Relaxed crystal structures

Tl2Ag2SnTe4 (C222), relaxed in r2SCAN+rVV10:
{"group": "C222", "cell": {"a": 14.627, "b": 6.413, "c": 6.218}, "sites": [["Tl", "4k", 0.25, 0.25, 0.7831], ["Sn", "2a", 0, 0, 0], ["Ag", "2b", 0, 0.5, 0], ["Ag", "2d", 0, 0, 0.5], ["Te", "8l", 0.1208, 0.2435, 0.246]]}

TlInSnTe4 (I222), relaxed in r2SCAN+rVV10:
{"group": "I222", "cell": {"a": 8.502, "b": 8.523, "c": 7.1}, "sites": [["Tl", "2d", 0, 0.5, 0], ["Sn", "2a", 0, 0, 0], ["In", "2c", 0, 0, 0.5], ["Te", "8k", 0.1798, 0.1793, 0.2455]]}

TlGaSn2Te6 (P1), relaxed in r2SCAN+rVV10:
{"group": "P1", "cell": {"a": 7.336, "b": 7.473, "c": 7.081, "alpha": 106.86, "beta": 97.21, "gamma": 98.93}, "sites": [["Tl", "1a", 0, 0, 0], ["Ga", "1a", 0.0511, 0.4052, 0.5899], ["Sn", "1a", 0.4898, 0.1565, 0.4535], ["Sn", "1a", 0.3511, 0.5584, 0.1739], ["Te", "1a", 0.3106, 0.6811, 0.8422], ["Te", "1a", 0.7453, 0.4493, 0.7361], ["Te", "1a", 0.6378, 0.8356, 0.447], ["Te", "1a", 0.4698, 0.2096, 0.0768], ["Te", "1a", -0.0045, 0.487, 0.2545], ["Te", "1a", 0.1281, 0.0635, 0.5214]]}

CsTlSn2Te4 (I222), relaxed in r2SCAN+rVV10:
{"group": "I222", "cell": {"a": 8.899, "b": 8.601, "c": 7.717}, "sites": [["Tl", "2d", 0, 0.5, 0], ["Cs", "2b", 0.5, 0, 0], ["Sn", "2a", 0, 0, 0], ["Sn", "2c", 0, 0, 0.5], ["Te", "8k", 0.1744, 0.1851, 0.2187]]}
